Relaxed surfaces of Sr5V3O13 (P-6)

Miller indices refer to the conventional cell with roughly a = 10.1 Å, c = 7.4 Å. A slab's termination, or an adsorbate's site, needn't be the most stable one. Unless it was free, the lattice is the bulk crystal's, which may come from another functional.

A (0001) slab (52 O, 20 Sr and 12 V atoms), relaxed in r2SCAN with the first 34 atoms held:
84
Lattice="10.1208 0 0 -5.0604 8.7649 0 0 0 30.1662" pbc="T T F"
Sr 7.395 0.083 13.219
O 4.039 1.422 13.219
Sr 1.435 2.319 13.219
O 6.87 2.787 13.219
V -1.658 3.433 13.219
O 4.272 4.556 13.219
O 1.423 4.741 13.219
O -1.666 5.162 13.219
V 2.916 5.612 13.219
Sr 6.351 6.363 13.219
O 0.243 7.626 13.219
V -1.258 8.485 13.219
O -0.75 2.91 14.552
O 2.915 6.661 14.552
O -2.166 7.959 14.552
Sr 5.06 2.922 15.072
Sr 0 5.843 15.094
O 6.985 0.832 15.532
O 2.289 2.3 15.532
O 5.907 5.633 15.532
O 0 0 16.146
V 6.136 0.289 16.905
O 4.641 1.122 16.905
Sr -1.161 2.041 16.905
V 2.243 3.306 16.905
O 6.829 3.459 16.905
O 3.711 4.185 16.905
O 0.846 4.299 16.905
V 6.802 5.169 16.905
O -1.761 5.883 16.905
Sr 3.873 6.738 16.905
O 0.915 7.348 16.905
Sr -2.712 8.75 16.905
O 0 0 17.663
Sr 5.06 2.922 7.965
O 6.974 1.053 8.207
O 2.485 2.199 8.207
O 5.722 5.513 8.207
O 0 0 8.979
V 6.243 0.319 9.545
V 2.215 3.198 9.545
O 0.698 3.981 9.544
V 6.723 5.247 9.545
O -1.962 6.169 9.544
O 1.263 7.379 9.544
O 4.673 1.035 9.608
Sr -1.137 2.052 9.606
O 6.888 3.529 9.608
O 3.621 4.201 9.608
Sr 3.852 6.755 9.606
Sr -2.715 8.723 9.606
O 0 0 10.492
O 7.046 0.909 10.947
O 2.325 2.208 10.947
O 5.811 5.647 10.947
Sr 0 5.843 11.032
Sr 5.06 2.922 11.383
O -0.745 2.879 11.922
O 2.94 6.68 11.922
O -2.195 7.971 11.922
O 6.953 0.884 18.293
O 2.35 2.301 18.293
O 5.878 5.58 18.293
Sr 0 5.843 18.597
Sr 5.06 2.922 18.824
O -0.702 2.612 19.419
O 3.149 6.851 19.419
O -2.447 8.067 19.419
O 1.495 4.781 20.4
O -1.668 5.079 20.4
O 0.172 7.67 20.4
Sr 7.319 0.135 20.486
Sr 1.518 2.359 20.486
Sr 6.344 6.271 20.486
V -1.552 3.361 20.684
V 2.925 5.74 20.684
V -1.374 8.428 20.684
O 3.801 1.351 20.836
O 7.05 2.617 20.836
O 4.329 4.797 20.836
O -0.497 3.251 22.026
O 2.493 6.709 22.026
O -1.996 7.57 22.026
Sr 0 5.843 22.121

A (0001) slab (52 O, 20 Sr and 12 V atoms), relaxed in r2SCAN with the first 34 atoms held:
84
Lattice="10.1208 0 0 -5.0604 8.7649 0 0 0 29.6235" pbc="T T F"
Sr 7.395 0.083 13.219
O 4.039 1.422 13.219
Sr 1.435 2.319 13.219
O 6.87 2.787 13.219
V -1.658 3.433 13.219
O 4.272 4.556 13.219
O 1.423 4.741 13.219
O -1.666 5.162 13.219
V 2.916 5.612 13.219
Sr 6.351 6.363 13.219
O 0.243 7.626 13.219
V -1.258 8.485 13.219
O -0.75 2.91 14.552
O 2.915 6.661 14.552
O -2.166 7.959 14.552
Sr 5.06 2.922 15.072
Sr 0 5.843 15.094
O 6.985 0.832 15.532
O 2.289 2.3 15.532
O 5.907 5.633 15.532
O 0 0 16.146
V 6.136 0.289 16.905
O 4.641 1.122 16.905
Sr -1.161 2.041 16.905
V 2.243 3.306 16.905
O 6.829 3.459 16.905
O 3.711 4.185 16.905
O 0.846 4.299 16.905
V 6.802 5.169 16.905
O -1.761 5.883 16.905
Sr 3.873 6.738 16.905
O 0.915 7.348 16.905
Sr -2.712 8.75 16.905
O 0 0 17.663
Sr 0 5.843 7.797
Sr 5.06 2.922 7.92
O 6.881 1.065 8.081
O 2.542 2.274 8.081
O 5.758 5.426 8.081
O 0 0 8.971
O 0.701 4.138 9.243
O -1.827 6.089 9.243
O 1.126 7.303 9.243
V 6.199 0.29 9.414
V 2.212 3.251 9.414
V 6.77 5.223 9.414
O 4.664 1.043 9.58
O 6.885 3.518 9.58
O 3.632 4.204 9.58
Sr -1.138 2.026 9.681
Sr 3.874 6.766 9.681
Sr -2.737 8.737 9.681
O 0 0 10.485
O 7.096 0.738 10.777
O 2.152 2.25 10.777
O 5.933 5.776 10.777
Sr 0 5.843 11.428
Sr 5.06 2.922 11.484
O -0.722 2.976 11.854
O 2.844 6.651 11.854
O -2.122 7.902 11.854
O 7.072 0.757 18.218
O 2.18 2.262 18.218
O 5.929 5.746 18.218
Sr 5.06 2.922 18.84
O -0.667 3.165 19.091
Sr 0 5.843 19.058
O 2.654 6.605 19.091
O -1.986 7.761 19.091
O 3.809 1.471 20.306
O 6.943 2.563 20.306
O 4.429 4.731 20.306
V -1.648 3.269 20.509
V 3.053 5.703 20.509
V -1.405 8.557 20.509
Sr 7.365 0.108 20.659
Sr 1.472 2.332 20.659
Sr 6.344 6.324 20.659
O 1.658 4.741 20.804
O -1.784 4.959 20.804
O 0.126 7.83 20.804
O -0.812 2.254 21.59
O 3.515 6.935 21.59
O -2.703 8.342 21.59

A (10-11) slab (52 O, 20 Sr and 12 V atoms), relaxed in r2SCAN with the first 38 atoms held:
84
Lattice="10.1208 0 0 5.0604 11.4529 0 0 0 27.6864" pbc="T T F"
V 7.977 4.705 11.585
O 4.641 10.349 11.655
O 10.121 9.002 11.796
O 7.349 0.681 11.948
Sr 10.121 1.453 11.899
O 3.395 4.36 11.875
O 7.976 6.365 11.93
O 6.483 4.038 12.146
V 6.136 9.712 12.19
O 4.311 1.779 12.305
O 9.332 3.896 12.265
Sr 12.47 9.479 12.386
Sr 5.06 6.089 12.872
O 6.985 11.011 12.892
V 3.402 3.037 12.988
O 10.121 9.978 12.957
O 10.968 6.209 13.342
O 5.975 8.406 13.289
O 1.81 2.543 13.403
Sr 6.495 2.184 13.705
Sr 8.934 7.939 13.681
O 3.3 7.285 14.232
O 9.1 1.498 14.283
O 4.311 3.494 14.345
Sr 10.121 3.838 14.735
V 11.863 6.738 14.691
O 13.015 10.388 14.696
Sr 2.335 0.474 15.144
O 8.771 5.985 15.325
O 5.906 6.072 15.252
V 8.863 0.195 15.378
O 10.968 7.977 15.444
O 7.349 3.658 15.487
O 7.976 9.395 15.532
Sr 5.06 8.42 15.643
O 11.889 5.429 15.792
V 7.304 5.313 15.89
O 5.303 10.992 15.93
O 0.766 1.619 7.672
Sr 9.137 3.12 8.359
O 3.32 2.452 8.63
O 4.879 8.115 8.848
V 1.766 1.989 9.005
O 2.782 6.012 8.978
Sr 4.898 10.525 9.21
O 8.693 1.264 9.633
O 5.772 1.135 9.705
V 3.968 6.911 9.732
Sr 7.144 7.178 9.7
O 11.009 3.275 9.817
O 8.02 4.7 9.835
O 12.493 10.332 9.88
O 1.715 0.626 10.072
Sr 4.926 3.407 10.132
O 5.282 5.862 10.223
V 7.244 0.504 10.259
O 7.021 9.283 10.767
Sr 11.516 5.436 11.096
Sr 8.957 11.088 11.128
O 3.272 7.397 11.207
O 1.744 2.43 16.473
O 7.862 0.681 16.673
Sr 11.455 9.839 16.925
Sr 3.696 4.228 16.957
O 9.668 3.874 17.146
V 7.948 9.388 17.245
Sr 10.165 6.321 17.521
O 7.528 5.515 17.576
O 4.09 6.679 17.565
O 13.725 9.402 17.592
O 7.75 11.032 17.628
V 10.951 2.974 17.845
O 6.53 8.581 17.824
O 9.394 8.744 17.839
O 5.213 2.681 17.991
Sr 7.578 2.819 17.951
V 13.494 7.933 18.508
Sr 5.396 10.855 18.453
O 11.876 4.123 18.633
O 11.821 7.784 18.617
O 5.497 3.976 18.677
O 10.142 1.768 18.78
Sr 5.895 6.283 19.111
O 4.268 7.991 19.929

A (10-10) slab (52 O, 20 Sr and 12 V atoms), relaxed in r2SCAN with the first 42 atoms held:
84
Lattice="7.3719 0 0 0 10.1208 0 0 0 32.6717" pbc="T T F"
Sr 3.686 3.77 12.144
O 0 1.761 12.623
Sr 1.811 0 12.663
Sr 5.561 0 12.663
O 1.373 4.213 12.873
O 5.999 4.213 12.873
V 3.686 7.204 12.894
O 3.686 1.666 13.345
V 0 3.319 13.337
O 3.686 8.698 13.765
O 3.686 5.849 13.951
O 0 9.275 14.208
O 0 6.41 14.322
O 0 3.292 15.048
V 3.686 1.658 15.073
V 0 7.878 15.2
O 2.353 0.75 15.597
O 5.019 0.75 15.597
Sr 1.833 5.06 15.585
Sr 5.539 5.06 15.585
O 3.686 3.251 15.719
O 1.373 7.832 16.207
O 5.999 7.832 16.207
Sr 3.686 8.686 16.188
Sr 0 1.161 16.465
O 3.686 6.081 17.085
O 0 5.48 17.385
O 1.373 3.136 17.674
O 5.999 3.136 17.674
V 0 3.985 18.217
Sr 3.686 2.725 18.423
O 0.758 0 18.506
O 6.613 0 18.506
Sr 0 7.772 18.521
V 3.686 6.318 18.787
O 2.353 7.226 19.312
O 5.019 7.226 19.312
O 3.686 4.818 19.645
O 0 4.145 19.923
Sr 0 1.187 20.533
O 2.353 2.145 20.61
O 5.019 2.145 20.61
Sr 0 6.271 7.984
O 3.686 0.512 8.586
O 0 0.458 8.655
O 1.337 8.06 8.782
O 6.035 8.06 8.782
V 0 9.062 9.32
Sr 3.686 8.144 9.614
O 0.759 4.895 9.689
O 6.613 4.895 9.689
Sr 0 2.517 10.021
V 3.686 1.186 10.098
O 2.324 2.113 10.584
O 5.048 2.113 10.584
O 0 9.185 11.035
O 3.686 9.891 11.123
Sr 0 6.24 11.776
O 2.343 7.21 11.85
O 5.029 7.21 11.85
Sr 3.686 8.791 20.855
Sr 1.8 5.07 21.534
Sr 5.572 5.07 21.534
O 0 6.783 21.465
V 3.686 2.155 21.64
O 1.378 9.233 21.662
O 5.994 9.233 21.662
O 3.686 6.746 22.08
V 0 8.341 22.155
O 3.686 3.63 22.522
O 3.686 0.774 22.68
O 0 3.961 22.99
O 0 1.242 23.08
V 3.686 6.775 23.825
O 0 8.467 23.858
V 0 2.655 24.059
Sr 1.858 10.069 24.055
Sr 5.514 10.069 24.055
O 2.374 5.825 24.27
O 4.998 5.825 24.27
O 3.686 8.439 24.399
O 1.488 2.432 24.935
O 5.884 2.432 24.935
Sr 3.686 3.806 24.893

A (10-12) slab (104 O, 40 Sr and 24 V atoms), relaxed in r2SCAN with the first 88 atoms held:
168
Lattice="10.1208 0 0 0 19.0168 0 0 0 30.8503" pbc="T T F"
Sr 2.349 2.844 12.02
Sr 2.335 12.443 11.981
O 0.847 18.455 11.962
V 8.863 12.108 12.123
O 4.311 15.565 12.114
O 2.289 5.51 12.388
O 0.243 11.317 12.455
O 5.975 1.552 12.563
Sr 5.06 6.261 12.571
Sr 0 15.778 12.589
O 0 3.152 12.713
Sr 8.934 0.99 12.799
Sr 6.351 10.152 12.945
O 6.985 4.157 12.957
O 3.3 0.201 13.131
O 9.371 6.452 13.055
V 2.916 9.46 13.236
O 7.349 15.382 13.254
O 8.455 9.045 13.411
V 1.742 18.56 13.408
O 4.272 8.486 13.646
O 1.423 8.657 13.574
O 7.955 12.14 13.555
O 5.906 17.757 13.745
O 1.925 14.03 13.823
O 8.771 17.652 13.789
V 8.462 7.451 14.081
O 2.915 10.943 14.058
V 7.304 16.843 14.13
O 1.768 16.983 14.071
O 6.87 6.856 14.331
O 0.847 0.503 14.494
O 2.895 3.027 14.495
Sr 1.435 6.424 14.513
Sr 3.899 15.677 14.62
O 5.06 13.501 14.712
Sr 5.06 0.866 14.815
O 4.039 5.597 14.86
Sr 0 10.4 14.875
O 7.976 1.831 14.999
O 9.702 14.829 14.977
V 1.076 14.062 15.299
Sr 7.395 4.364 15.379
O 5.907 10.376 15.36
Sr 7.409 13.781 15.417
V 3.802 4.028 15.52
O 9.371 7.485 15.512
O 7.349 16.447 15.786
O 5.303 3.237 15.853
Sr 5.06 7.698 15.987
O 0.915 12.489 15.961
Sr 0 17.199 15.969
O 5.06 14.089 16.111
Sr 3.873 11.927 16.197
Sr 1.29 2.072 16.343
O 1.925 15.095 16.355
O 8.36 11.139 16.529
O 4.311 17.389 16.453
V 7.977 1.38 16.634
O 2.289 7.303 16.652
O 3.395 0.965 16.808
V 6.802 10.48 16.805
O 9.332 0.407 17.043
O 6.483 0.578 16.971
O 2.895 4.061 16.952
O 0.846 9.678 17.143
O 6.985 5.95 17.221
O 3.711 9.573 17.187
O 7.976 2.864 17.456
V 2.243 8.763 17.528
O 6.829 8.904 17.469
V 3.402 18.389 17.478
O 1.81 17.793 17.729
O 5.907 11.44 17.892
O 7.955 13.965 17.893
Sr 6.495 17.361 17.91
Sr 8.959 7.597 18.018
O 0 5.421 18.11
Sr 0 11.804 18.213
Sr 5.06 2.32 18.273
O 9.1 16.534 18.258
O 4.641 6.749 18.375
O 2.915 12.768 18.396
V 6.136 5.982 18.697
O 0.847 2.296 18.757
Sr 2.349 5.702 18.815
Sr 2.335 15.301 18.777
V 8.863 14.965 18.918
O 3.418 19.002 7.656
O 4.931 2.496 8.044
O 7.538 18.024 8.006
Sr 5.133 17.109 8.341
O 5.809 7.422 8.594
V 4.05 1.156 8.7
Sr 7.239 1.467 8.686
Sr 5.284 4.729 9.188
O 5.345 0.269 9.448
O 4.639 14.808 9.534
O 9.591 16.786 9.608
V 8.129 17.613 9.571
Sr 1.308 18.517 9.659
O 8.359 8.114 9.77
Sr 3.797 8.535 9.756
O 2.869 1.483 9.881
O 1.092 4.961 9.996
V 6.803 7.542 9.977
O 3.698 6.17 10.133
O 3.287 17.127 10.062
O 8.43 0.117 10.296
O 6.78 16.784 10.311
O 7.055 3.117 10.395
O 6.847 5.943 10.624
O 1.575 7.677 10.558
V 3.494 15.483 10.623
V 2.081 6.05 10.772
O 2.072 14.596 10.8
O 5.826 8.441 11.12
O 7.96 11.085 11.122
Sr 6.604 14.55 11.221
O 0.003 2.507 11.343
Sr 9.004 4.711 11.282
Sr 9.882 9.015 11.423
O 4.669 3.831 11.503
O 8.995 13.699 11.486
O 3.07 10.029 11.579
Sr 5.006 18.318 11.65
V 6.166 3.112 11.897
O 4.291 18.544 18.883
O 0.241 14.158 19.146
O 2.261 8.329 19.196
O 5.092 15.589 19.233
O 6.158 4.386 19.287
Sr 5.267 9.207 19.438
Sr 0.043 18.687 19.366
O 0.014 5.998 19.512
Sr 6.114 13.307 19.59
Sr 8.838 3.875 19.656
O 7.001 7.036 19.686
O 9.209 9.568 19.66
O 3.168 3.415 19.755
O 7.623 18.553 19.873
V 2.878 12.29 20.036
V 1.799 2.528 20.168
O 8.355 12.151 20.188
O 1.415 11.369 20.297
O 5.704 1.479 20.409
O 4.312 11.472 20.411
O 8.095 14.898 20.428
O 5.427 16.315 20.505
O 1.714 16.905 20.584
V 8.347 10.549 20.828
O 2.01 0.941 20.856
O 2.62 13.707 20.916
V 7.061 0.726 21.007
Sr 0.957 9.195 21.049
O 6.801 10.002 21.113
O 8.408 1.797 21.301
O 0.797 3.314 21.297
Sr 3.936 18.283 21.26
Sr 0.12 13.32 21.516
Sr 7.532 16.755 21.745
O 9.674 18.078 21.791
V 0.903 17.006 22.099
O 9.408 10.571 22.172
O 6.471 18.811 22.328
Sr 0.29 1.213 22.589
O 0.22 15.533 22.624
O 1.919 17.906 23.108
